Relaxed structures from a DFT study of Be on Cu's site at the coherent twin boundary on (111) in Cu (Fm-3m)

They can include metastable forms and reference structures, such as a clean host or a free molecule. Learned potentials proposed many of the starting structures, and made any amorphous part.

A guest at one site (BeCu191), relaxed in r2SCAN:
192
Lattice="7.5852 -4.3793 0 0 8.7586 0 0 0 33.0426" pbc="T T T"
Cu 1.247 -0.72 2.027
Cu 0 1.44 2.027
Cu 6.338 3.659 2.027
Cu 5.053 -2.917 2.057
Cu 3.788 -0.727 2.052
Cu 6.321 -0.736 2.052
Cu 2.532 1.462 2.057
Cu 5.062 1.463 2.052
Cu 1.264 3.644 2.052
Cu 3.798 3.652 2.052
Cu 0 5.835 2.057
Cu 2.524 5.842 2.052
Cu 6.322 -3.65 4.112
Cu 2.524 -1.457 4.112
Cu 5.055 -1.459 4.118
Cu 1.263 0.729 4.112
Cu 3.794 0.731 4.118
Cu 6.321 0.728 4.118
Cu 0 2.914 4.112
Cu 2.53 2.92 4.118
Cu 5.061 2.922 4.112
Cu 1.264 5.107 4.118
Cu 3.791 5.11 4.118
Cu 0 7.3 4.112
Cu 3.791 -2.189 6.18
Cu 6.321 -2.19 6.179
Cu 0 0 6.179
Cu 2.528 0 6.179
Cu 5.057 0 6.182
Cu 1.264 2.189 6.179
Cu 3.794 2.19 6.18
Cu 6.322 2.19 6.179
Cu 0 4.378 6.18
Cu 2.528 4.379 6.182
Cu 5.057 4.38 6.179
Cu 1.264 6.569 6.179
Cu 5.057 -2.919 8.25
Cu 1.264 -0.73 8.249
Cu 0 1.46 8.249
Cu 2.529 1.46 8.25
Cu 6.321 3.649 8.249
Cu 0 5.839 8.25
Cu 3.792 -0.73 8.25
Cu 6.321 -0.73 8.25
Cu 5.057 1.46 8.25
Cu 1.264 3.649 8.25
Cu 3.793 3.649 8.25
Cu 2.528 5.839 8.25
Cu 3.793 -2.19 10.321
Cu 6.321 -2.19 10.32
Cu 0 0 10.32
Cu 2.528 0 10.32
Cu 5.057 0 10.32
Cu 1.264 2.19 10.32
Cu 3.792 2.19 10.321
Cu 6.321 2.19 10.32
Cu 0 4.379 10.321
Cu 2.528 4.379 10.32
Cu 5.057 4.379 10.32
Cu 1.264 6.569 10.32
Cu 6.321 -3.649 12.385
Cu 2.528 -1.46 12.385
Cu 5.057 -1.46 12.385
Cu 1.264 0.73 12.385
Cu 3.793 0.73 12.385
Cu 6.321 0.73 12.385
Cu 0 2.92 12.385
Cu 2.528 2.92 12.385
Cu 5.057 2.92 12.385
Cu 1.264 5.109 12.385
Cu 3.793 5.109 12.385
Cu 0 7.299 12.385
Cu 5.057 -2.92 14.45
Cu 1.264 -0.73 14.45
Cu 3.793 -0.73 14.45
Cu 6.321 -0.73 14.45
Cu 0 1.46 14.45
Cu 2.528 1.46 14.45
Cu 5.057 1.46 14.45
Cu 1.264 3.649 14.45
Cu 3.793 3.649 14.45
Cu 6.321 3.649 14.45
Cu 0 5.839 14.45
Cu 2.528 5.839 14.45
Cu 3.793 -2.19 16.516
Cu 6.321 -2.19 16.516
Cu 0 0 16.516
Cu 2.528 0 16.516
Cu 5.057 0 16.516
Cu 1.264 2.189 16.516
Cu 3.793 2.19 16.516
Cu 6.321 2.19 16.516
Cu 0 4.379 16.516
Cu 2.528 4.379 16.516
Cu 5.057 4.379 16.516
Cu 1.264 6.569 16.516
Cu 6.321 -3.649 18.581
Cu 2.528 -1.46 18.581
Cu 5.057 -1.46 18.581
Cu 1.264 0.73 18.581
Cu 3.793 0.73 18.581
Cu 6.321 0.73 18.581
Cu 0 2.92 18.581
Cu 2.528 2.919 18.581
Cu 5.057 2.92 18.581
Cu 1.264 5.109 18.581
Cu 3.793 5.109 18.581
Cu 0 7.299 18.581
Cu 5.057 -2.92 20.647
Cu 1.264 -0.73 20.647
Cu 3.793 -0.73 20.646
Cu 6.321 -0.73 20.646
Cu 0 1.46 20.647
Cu 2.528 1.46 20.647
Cu 5.057 1.46 20.646
Cu 1.264 3.649 20.646
Cu 3.793 3.649 20.646
Cu 6.321 3.649 20.647
Cu 0 5.839 20.647
Cu 2.528 5.839 20.646
Cu 3.792 -2.19 22.711
Cu 6.321 -2.19 22.711
Cu 0 0 22.712
Cu 2.528 0 22.711
Cu 5.057 0 22.711
Cu 1.264 2.19 22.711
Cu 3.793 2.19 22.711
Cu 6.321 2.19 22.711
Cu 0 4.379 22.711
Cu 2.528 4.379 22.711
Cu 5.057 4.379 22.711
Cu 1.264 6.569 22.711
Cu 6.321 -3.649 24.782
Cu 2.529 -1.46 24.782
Cu 5.057 -1.46 24.781
Cu 1.264 0.73 24.782
Cu 3.792 0.73 24.781
Cu 6.321 0.73 24.781
Cu 0 2.92 24.782
Cu 2.528 2.919 24.781
Cu 5.057 2.919 24.782
Cu 1.264 5.109 24.781
Cu 3.793 5.109 24.781
Cu 0 7.299 24.782
Cu 5.057 0 26.85
Cu 2.528 4.379 26.85
Cu 3.794 -2.19 26.851
Cu 6.322 -2.19 26.853
Cu 0 0 26.852
Cu 2.528 0 26.853
Cu 1.264 2.19 26.853
Cu 3.791 2.189 26.851
Cu 6.321 2.19 26.853
Cu 0 4.381 26.851
Cu 5.057 4.379 26.853
Cu 1.264 6.569 26.853
Cu 5.061 -2.922 28.92
Cu 1.263 -0.729 28.92
Cu 3.794 -0.731 28.914
Cu 6.321 -0.728 28.914
Cu 0 1.458 28.92
Cu 2.524 1.457 28.92
Cu 5.055 1.459 28.914
Cu 3.791 3.648 28.914
Cu 1.264 3.651 28.914
Cu 6.322 3.65 28.92
Cu 0 5.844 28.92
Cu 2.53 5.838 28.914
Cu 6.338 -3.659 31.004
Cu 2.532 -1.462 30.974
Cu 5.062 -1.463 30.979
Cu 1.247 0.72 31.004
Cu 3.788 0.727 30.979
Cu 6.321 0.736 30.979
Cu 0 2.924 30.974
Cu 2.524 2.917 30.979
Cu 5.053 2.917 30.974
Cu 1.264 5.115 30.979
Cu 3.798 5.106 30.979
Cu 0 7.319 31.004
Cu 3.793 -2.19 33.037
Cu 6.337 -2.217 33.037
Be 0 0 33.037
Cu 2.497 0 33.037
Cu 5.057 0 33.037
Cu 1.249 2.162 33.037
Cu 3.793 2.19 33.037
Cu 6.337 2.217 33.037
Cu 0 4.379 33.037
Cu 2.528 4.379 33.037
Cu 5.088 4.379 33.037
Cu 1.249 6.596 33.037
